Relaxed structures from a DFT study of Si on Ga's site at the Ga core of the 90° Shockley partial in GaAs (F-43m)

They can include metastable forms and reference structures, such as a clean host or a free molecule. Learned potentials proposed many of the starting structures, and made any amorphous part.

The defect in the dipole's cell (As288Ga287Si, charge +1), relaxed in r2SCAN:
576
Lattice="19.6274 -19.6999 0.0151 21.968 19.6999 -0.0305 0 0 16.0337" pbc="T T T"
Ga 22.72 -15.994 0.011
As 15.678 -13.528 0.009
As 22.622 -13.539 0.008
Ga 18.001 -12.708 0.011
As 10.979 -10.256 0.02
As 17.968 -10.247 0.007
Ga 20.29 -9.434 0.006
As 20.324 -6.975 0.006
As 27.201 -6.995 0
Ga 22.643 -6.154 0.003
Ga 29.504 -6.206 0.019
Ga 8.619 -6.136 0.012
Ga 15.707 -6.142 0
As 22.763 -3.694 0.001
As 29.561 -3.748 0.013
As 8.554 -3.649 0.005
Ga 3.812 -2.861 0.011
Ga 18.203 -2.861 0
Ga 25.084 -2.866 -0.007
As 18.541 -0.419 0
Ga 1.1 0.419 0.021
As 35.444 2.827 0.003
As 21.148 2.875 -0.004
As 14.365 3.013 -0.007
Ga 23.479 3.711 -0.007
Ga 37.755 3.713 -0.013
Ga 16.651 3.757 0.001
As 30.601 6.103 0.029
As 16.714 6.189 0.006
As 23.587 6.167 -0.003
Ga 19.008 6.994 -0.002
Ga 25.917 6.98 0.001
Ga 32.938 6.952 -0.002
As 12.133 9.406 -0.012
As 19.025 9.439 0.002
As 25.954 9.445 -0.003
Ga 14.429 10.201 0.026
Ga 21.322 10.266 -0.007
Ga 28.28 10.268 0.008
As 21.282 12.721 -0.011
As 28.257 12.742 -0.009
Ga 16.687 13.462 -0.01
Ga 23.584 13.545 -0.014
As 23.477 16 -0.024
Ga 18.848 16.799 -0.021
As 3.445 -0.414 0.079
Ga 7.905 0.375 0.065
Ga 30.587 3.617 0.085
As 14.403 12.641 0.068
Ga 31.871 -3.02 0.215
Ga 13.907 0.638 0.269
As 32.429 -0.629 0.724
Ga 11.679 0.596 1.327
As 34.722 -0.618 1.741
As 12.187 -3.539 1.802
Ga 12.151 -6.062 1.92
As 28.791 -0.478 1.948
Ga 24.332 0.426 1.932
As 10.968 2.913 1.895
Ga 8.704 7.005 1.947
As 16.98 -16.813 2.011
Ga 19.285 -15.982 2.016
As 19.169 -13.53 2.012
As 26.048 -13.514 1.987
Ga 14.47 -12.743 2.016
Ga 21.475 -12.714 2.01
As 14.465 -10.258 2.008
As 21.439 -10.259 2.007
As 28.306 -10.264 1.989
Ga 30.615 -9.513 2.002
Ga 9.813 -9.405 2.029
Ga 16.802 -9.432 2.013
Ga 23.742 -9.436 2.007
As 30.605 -7.085 2.008
As 16.839 -6.962 2.018
As 23.768 -6.984 2.006
As 9.818 -6.909 2.022
Ga 19.179 -6.151 2.011
Ga 26.074 -6.179 2.001
As 5.042 -3.668 2.014
As 19.305 -3.691 2.017
As 26.165 -3.721 1.998
Ga 35.104 -3.038 2.008
Ga 21.646 -2.857 2.002
Ga 28.469 -2.936 2.013
Ga 14.704 -2.773 1.955
As 21.976 -0.409 1.984
Ga 17.52 0.423 2.031
Ga 39.269 0.433 1.97
As 4.237 2.874 1.999
As 17.724 2.877 2.005
As 24.64 2.873 1.987
Ga 34.154 3.572 2.008
Ga 6.495 3.745 1.961
Ga 20.028 3.704 2.004
Ga 27.011 3.669 1.997
Ga 13.21 3.817 1.972
As 27.089 6.139 2
As 34.101 6.074 1.994
As 13.269 6.235 2.004
As 20.132 6.158 2.003
Ga 29.435 6.94 2.039
Ga 15.575 6.982 2.011
Ga 22.44 6.991 2.002
As 15.581 9.418 2.026
As 22.475 9.448 2
As 29.46 9.43 2.013
Ga 17.871 10.24 2.008
Ga 24.789 10.274 2
As 17.832 12.687 2.006
As 24.765 12.736 1.993
Ga 20.116 13.524 1.995
Ga 27.082 13.57 2.001
As 20.006 15.978 1.982
Ga 22.285 16.818 1.978
As 21.956 19.275 1.984
Ga 32.889 -6.306 2.115
Ga 7.355 -2.772 2.087
As 15.222 -0.376 2.061
Ga 4.641 0.429 2.065
As 31.708 2.77 2.137
As 32.853 -3.875 2.24
As 7.035 -0.331 2.215
Ga 31.034 0.394 2.454
As 11.765 -0.36 3.649
Ga 11.155 -2.73 3.912
As 38.074 -0.428 3.913
Ga 27.647 0.403 3.903
Ga 35.69 0.415 3.879
Ga 9.859 3.797 3.928
As 9.849 6.228 3.942
As 20.438 -16.821 4.018
Ga 22.729 -15.992 4.022
As 15.675 -13.539 4.015
As 22.618 -13.543 4.015
Ga 17.998 -12.715 4.014
Ga 24.91 -12.726 4.007
As 10.98 -10.262 4.027
As 17.969 -10.256 4.013
As 24.865 -10.28 4.008
Ga 27.161 -9.483 3.999
Ga 13.298 -9.378 3.997
Ga 20.29 -9.44 4.011
As 20.325 -6.982 4.01
As 27.157 -7.05 4.006
As 13.312 -6.877 3.971
Ga 29.466 -6.339 4.012
Ga 22.64 -6.156 4.007
Ga 15.675 -6.102 4.013
Ga 8.664 -6.009 4.034
As 29.459 -3.923 4.002
As 36.237 -3.769 4.031
As 22.759 -3.7 4.004
As 15.758 -3.635 4.019
As 8.692 -3.498 4.042
Ga 3.792 -2.873 4.014
Ga 25.074 -2.878 3.999
Ga 18.155 -2.842 4.011
As 3.444 -0.42 4.018
As 25.348 -0.425 3.973
Ga 1.123 0.424 3.994
Ga 20.88 0.423 4.022
As 28.15 2.827 4.024
As 14.289 2.874 3.959
As 21.159 2.874 4.003
As 35.415 2.858 3.995
As 7.574 2.999 3.994
Ga 16.586 3.688 4.003
Ga 23.491 3.704 3.996
Ga 37.752 3.702 3.978
As 16.684 6.14 4.013
As 23.598 6.165 4
Ga 32.94 6.942 4.008
Ga 12.137 7.017 4.005
Ga 18.984 6.963 4.006
Ga 25.927 6.987 4.001
As 12.129 9.442 4.01
As 19.013 9.415 4.007
As 25.969 9.458 4
Ga 14.439 10.193 4.038
Ga 21.31 10.252 4.004
Ga 28.299 10.298 4.01
As 21.273 12.708 3.998
As 28.302 12.784 4
Ga 16.688 13.481 4.018
Ga 23.574 13.534 3.994
As 23.462 15.989 3.981
Ga 18.85 16.819 3.979
As 18.529 -0.403 4.076
Ga 14.067 0.405 4.056
Ga 30.57 3.609 4.132
As 30.596 6.097 4.072
As 14.422 12.621 4.079
Ga 31.668 -3.048 4.243
Ga 8.076 0.616 4.302
As 31.153 -0.642 4.772
Ga 10.312 0.607 5.337
As 28.85 -0.626 5.762
As 34.776 -0.481 5.927
Ga 39.247 0.423 5.927
As 10.946 2.926 5.91
As 16.957 -16.821 6.016
Ga 19.27 -15.993 6.02
As 19.159 -13.537 6.022
As 26.044 -13.504 6.027
Ga 14.505 -12.694 6.016
Ga 21.468 -12.722 6.021
As 21.429 -10.266 6.019
As 28.31 -10.265 6.002
As 14.479 -10.223 6.001
Ga 30.61 -9.486 6.031
Ga 9.813 -9.397 6.03
Ga 16.813 -9.417 6.012
Ga 23.733 -9.447 6.011
As 30.603 -7.057 6.039
As 16.846 -6.956 6.006
As 23.753 -6.997 6.014
As 9.825 -6.904 6.029
Ga 26.059 -6.209 6.012
Ga 19.183 -6.149 6.011
Ga 12.168 -6.049 6.005
As 26.125 -3.762 6.012
As 4.995 -3.7 6.014
As 19.307 -3.694 6.005
As 12.223 -3.563 5.991
Ga 28.424 -3.031 5.987
Ga 21.648 -2.864 6.008
Ga 35.079 -2.945 6.018
Ga 7.293 -2.805 6.023
As 21.99 -0.418 6.018
Ga 24.309 0.437 5.998
As 4.232 2.879 6.015
As 17.7 2.868 6.012
As 24.622 2.882 6.008
Ga 13.236 3.718 5.973
Ga 20.018 3.69 6.004
Ga 26.978 3.697 6.001
Ga 34.234 3.691 6.037
Ga 6.495 3.758 6.022
As 20.125 6.148 6.009
As 13.26 6.164 5.992
As 27.077 6.158 6.013
As 34.154 6.154 6.01
Ga 8.71 6.997 5.964
Ga 15.558 6.96 6.018
Ga 22.436 6.976 6.004
Ga 29.42 6.97 6.048
As 15.576 9.401 6.039
As 22.469 9.435 6.006
As 29.455 9.448 6.022
Ga 17.87 10.221 6.011
Ga 24.782 10.256 6.004
As 17.84 12.667 6.009
As 24.749 12.716 5.998
Ga 20.117 13.53 6
Ga 27.061 13.545 5.997
As 20.007 15.988 5.986
Ga 22.289 16.828 5.985
As 21.974 19.288 5.964
Ga 32.898 -6.294 6.093
Ga 14.635 -2.773 6.054
As 6.747 -0.397 6.096
Ga 4.466 0.419 6.056
Ga 17.334 0.425 6.073
As 32.867 -3.86 6.173
As 14.94 -0.328 6.201
As 31.908 2.823 6.151
Ga 32.55 0.441 6.46
As 10.196 -0.387 7.638
Ga 10.807 -2.772 7.909
As 25.507 -0.424 7.939
Ga 27.9 0.415 7.898
Ga 35.93 0.391 7.882
Ga 9.874 3.772 7.929
As 20.429 -16.823 8.027
Ga 22.719 -15.994 8.028
As 15.676 -13.522 8.026
As 22.622 -13.538 8.025
Ga 17.999 -12.704 8.028
Ga 24.906 -12.682 8.019
As 10.979 -10.252 8.036
As 17.964 -10.242 8.024
As 24.878 -10.239 8.018
Ga 13.31 -9.411 8.013
Ga 20.286 -9.431 8.023
Ga 27.184 -9.445 8.008
As 20.318 -6.972 8.023
As 27.201 -6.996 8.018
As 13.35 -6.937 7.988
Ga 22.638 -6.154 8.02
Ga 29.504 -6.206 8.036
Ga 8.587 -6.118 8.031
Ga 15.699 -6.135 8.016
As 36.23 -3.795 8.004
As 8.499 -3.662 8.029
As 15.824 -3.68 8.01
As 22.756 -3.693 8.018
As 29.561 -3.748 8.03
Ga 3.801 -2.863 8.028
Ga 18.186 -2.864 8.017
Ga 25.079 -2.866 8.01
As 18.539 -0.422 8.018
As 38.226 -0.435 7.965
Ga 1.101 0.419 8.038
Ga 20.86 0.424 8.001
As 35.445 2.828 8.019
As 7.631 2.88 8
As 21.145 2.872 8.013
As 28.186 2.855 7.982
As 14.366 3.004 8.008
Ga 23.475 3.708 8.01
Ga 37.754 3.717 8.004
Ga 16.648 3.755 8.017
As 30.601 6.104 8.046
As 9.843 6.203 7.964
As 16.714 6.188 8.023
As 23.583 6.162 8.014
Ga 12.141 6.98 7.994
Ga 19.007 6.993 8.015
Ga 25.912 6.975 8.018
Ga 32.937 6.957 8.015
As 12.135 9.409 8.004
As 19.024 9.438 8.019
As 25.945 9.436 8.014
Ga 14.431 10.204 8.043
Ga 21.32 10.265 8.01
Ga 28.269 10.258 8.025
As 21.279 12.72 8.006
As 28.242 12.723 8.008
Ga 16.688 13.463 8.007
Ga 23.58 13.544 8.003
As 23.469 15.999 7.993
Ga 18.851 16.8 7.995
As 3.443 -0.414 8.094
Ga 7.908 0.404 8.074
Ga 30.586 3.617 8.101
As 14.405 12.643 8.085
Ga 31.871 -3.019 8.232
Ga 13.897 0.624 8.284
As 32.429 -0.629 8.741
Ga 11.65 0.615 9.304
As 34.723 -0.617 9.757
As 12.235 -3.567 9.876
Ga 24.329 0.425 9.949
As 10.975 2.929 9.912
As 16.98 -16.812 10.027
Ga 19.285 -15.981 10.032
As 19.168 -13.529 10.028
As 26.047 -13.51 10.008
Ga 14.468 -12.737 10.034
Ga 21.475 -12.713 10.027
As 14.461 -10.251 10.028
As 21.437 -10.258 10.024
As 28.308 -10.267 10.009
Ga 30.616 -9.513 10.019
Ga 9.813 -9.393 10.043
Ga 16.798 -9.427 10.032
Ga 23.741 -9.436 10.025
As 30.605 -7.085 10.025
As 16.833 -6.957 10.037
As 23.767 -6.984 10.022
As 9.825 -6.9 10.027
Ga 26.073 -6.179 10.018
Ga 19.173 -6.149 10.03
Ga 12.171 -6.048 9.957
As 5.018 -3.672 10.038
As 19.294 -3.689 10.037
As 26.164 -3.722 10.014
Ga 35.106 -3.037 10.024
Ga 21.637 -2.857 10.021
Ga 28.468 -2.937 10.03
Ga 14.679 -2.801 9.994
As 28.791 -0.478 9.965
As 21.974 -0.41 10.002
Ga 17.508 0.417 10.047
Ga 39.27 0.434 9.988
As 4.236 2.873 10.016
As 17.721 2.872 10.021
As 24.639 2.872 10.004
Ga 34.154 3.574 10.024
Ga 20.024 3.701 10.02
Ga 27.01 3.668 10.014
Ga 6.491 3.751 9.977
Ga 13.216 3.823 9.984
As 27.088 6.138 10.016
As 34.101 6.075 10.01
As 13.273 6.239 10.019
As 20.13 6.155 10.02
Ga 8.707 7.001 9.967
Ga 15.578 6.986 10.027
Ga 22.437 6.988 10.019
As 15.583 9.42 10.043
As 22.472 9.445 10.017
As 29.461 9.429 10.028
Ga 17.872 10.241 10.025
Ga 24.785 10.27 10.016
As 17.832 12.688 10.024
As 24.758 12.731 10.01
Ga 20.116 13.524 10.013
Ga 27.073 13.568 10.013
As 20.006 15.978 10.001
Ga 22.285 16.819 9.998
As 21.957 19.275 10.003
Ga 32.89 -6.306 10.132
Ga 7.33 -2.79 10.063
As 15.217 -0.396 10.073
Ga 4.641 0.427 10.08
Ga 29.435 6.941 10.056
As 7.025 -0.34 10.214
As 31.708 2.771 10.154
As 32.854 -3.875 10.256
Ga 31.034 0.395 10.471
As 11.771 -0.363 11.632
Ga 11.152 -2.731 11.919
As 38.074 -0.428 11.93
Ga 27.647 0.403 11.919
Ga 35.69 0.415 11.895
Ga 9.866 3.784 11.949
As 20.438 -16.822 12.035
Ga 22.73 -15.993 12.038
As 15.674 -13.539 12.031
As 22.618 -13.544 12.032
Ga 17.998 -12.716 12.031
Ga 24.91 -12.727 12.027
As 10.98 -10.264 12.039
As 17.969 -10.256 12.029
As 24.865 -10.281 12.026
Ga 27.161 -9.485 12.016
Ga 13.298 -9.379 12.027
Ga 20.29 -9.44 12.028
As 27.157 -7.05 12.022
As 20.325 -6.983 12.026
As 13.313 -6.879 12.006
Ga 29.466 -6.339 12.028
Ga 22.64 -6.156 12.024
Ga 15.675 -6.104 12.042
Ga 8.664 -6.011 12.031
As 29.459 -3.923 12.018
As 36.236 -3.769 12.048
As 22.758 -3.7 12.019
As 8.688 -3.499 12.027
Ga 3.789 -2.874 12.035
Ga 25.074 -2.878 12.015
Ga 18.152 -2.842 12.041
As 3.445 -0.421 12.036
As 25.348 -0.425 11.99
Ga 1.124 0.424 12.013
Ga 20.878 0.423 12.04
As 28.15 2.827 12.041
As 14.289 2.874 11.972
As 21.158 2.873 12.02
As 35.415 2.858 12.012
As 7.577 2.992 12.007
Ga 16.586 3.688 12.018
Ga 23.49 3.704 12.012
Ga 37.752 3.702 11.994
As 16.684 6.141 12.029
As 9.852 6.217 11.964
As 23.597 6.165 12.017
Ga 32.94 6.941 12.023
Ga 12.139 7.014 12.021
Ga 18.984 6.963 12.023
Ga 25.927 6.987 12.017
As 12.129 9.44 12.027
As 19.013 9.415 12.024
As 25.969 9.457 12.016
Ga 21.31 10.252 12.022
Ga 28.298 10.297 12.023
As 21.273 12.707 12.017
As 28.302 12.783 12.011
Ga 16.688 13.48 12.036
Ga 23.573 13.534 12.012
As 23.46 15.988 12.005
Ga 18.85 16.819 11.997
As 15.754 -3.636 12.055
As 18.526 -0.402 12.092
Ga 14.067 0.406 12.058
Ga 30.57 3.609 12.149
As 30.596 6.097 12.088
Ga 14.439 10.192 12.055
As 14.422 12.62 12.096
Ga 31.668 -3.048 12.259
Ga 8.057 0.604 12.298
As 31.153 -0.643 12.788
Ga 10.308 0.583 13.302
As 28.851 -0.626 13.779
As 34.775 -0.482 13.943
Ga 39.246 0.422 13.944
As 10.946 2.893 13.938
As 16.958 -16.822 14.032
Ga 19.27 -15.994 14.037
As 19.159 -13.539 14.038
As 26.046 -13.513 14.045
Ga 14.507 -12.701 14.035
Ga 21.468 -12.723 14.037
As 21.43 -10.267 14.035
As 28.309 -10.268 14.02
As 14.483 -10.231 14.021
Ga 30.61 -9.489 14.048
Ga 9.814 -9.411 14.043
Ga 16.816 -9.423 14.032
Ga 23.733 -9.447 14.028
As 16.853 -6.962 14.025
As 23.754 -6.997 14.03
As 9.819 -6.917 14.032
Ga 19.189 -6.152 14.03
Ga 26.059 -6.208 14.028
Ga 12.152 -6.069 14.04
As 26.126 -3.761 14.027
As 5.013 -3.699 14.036
As 19.316 -3.696 14.024
Ga 28.425 -3.031 14.003
Ga 21.655 -2.863 14.026
Ga 35.077 -2.946 14.035
Ga 7.314 -2.797 13.998
As 21.992 -0.417 14.034
Ga 24.31 0.438 14.014
As 4.234 2.878 14.032
As 17.701 2.872 14.029
As 24.623 2.883 14.025
Ga 6.502 3.746 14.038
Ga 13.234 3.708 13.987
Ga 20.021 3.692 14.021
Ga 26.978 3.697 14.018
As 13.256 6.157 14.008
As 20.127 6.15 14.026
As 27.077 6.159 14.029
As 34.154 6.152 14.026
Ga 8.71 6.993 13.981
Ga 15.555 6.956 14.034
Ga 22.438 6.979 14.021
As 22.472 9.437 14.023
As 29.453 9.447 14.036
Ga 17.868 10.219 14.028
Ga 24.786 10.259 14.02
As 17.839 12.666 14.027
As 24.754 12.719 14.015
Ga 20.116 13.529 14.018
Ga 27.068 13.546 14.009
As 20.006 15.987 14.005
Ga 22.288 16.828 14.006
As 21.973 19.287 13.982
As 30.602 -7.059 14.056
Ga 32.898 -6.295 14.109
As 12.174 -3.545 14.06
Ga 14.649 -2.75 14.094
As 6.752 -0.4 14.112
Ga 4.463 0.418 14.075
Ga 17.339 0.43 14.088
Ga 34.234 3.689 14.054
Ga 29.42 6.968 14.065
As 15.574 9.398 14.056
As 32.866 -3.861 14.189
As 14.935 -0.31 14.215
As 31.908 2.822 14.168
Ga 32.549 0.44 14.477
As 10.241 -0.448 15.655
Si 10.796 -2.775 15.923
Ga 27.901 0.415 15.914
Ga 35.928 0.39 15.898
Ga 9.876 3.766 15.947
As 20.429 -16.823 16.044
Ga 24.906 -12.684 16.034
As 24.878 -10.241 16.034
Ga 13.312 -9.424 16.03
Ga 27.183 -9.444 16.023
As 13.354 -6.944 16.006
As 36.227 -3.796 16.021
As 15.836 -3.684 16.026
As 25.509 -0.424 15.955
As 38.224 -0.436 15.981
Ga 20.864 0.426 16.017
As 7.64 2.86 16.018
As 28.187 2.855 15.999
As 9.843 6.197 15.98
Ga 12.14 6.975 16.011
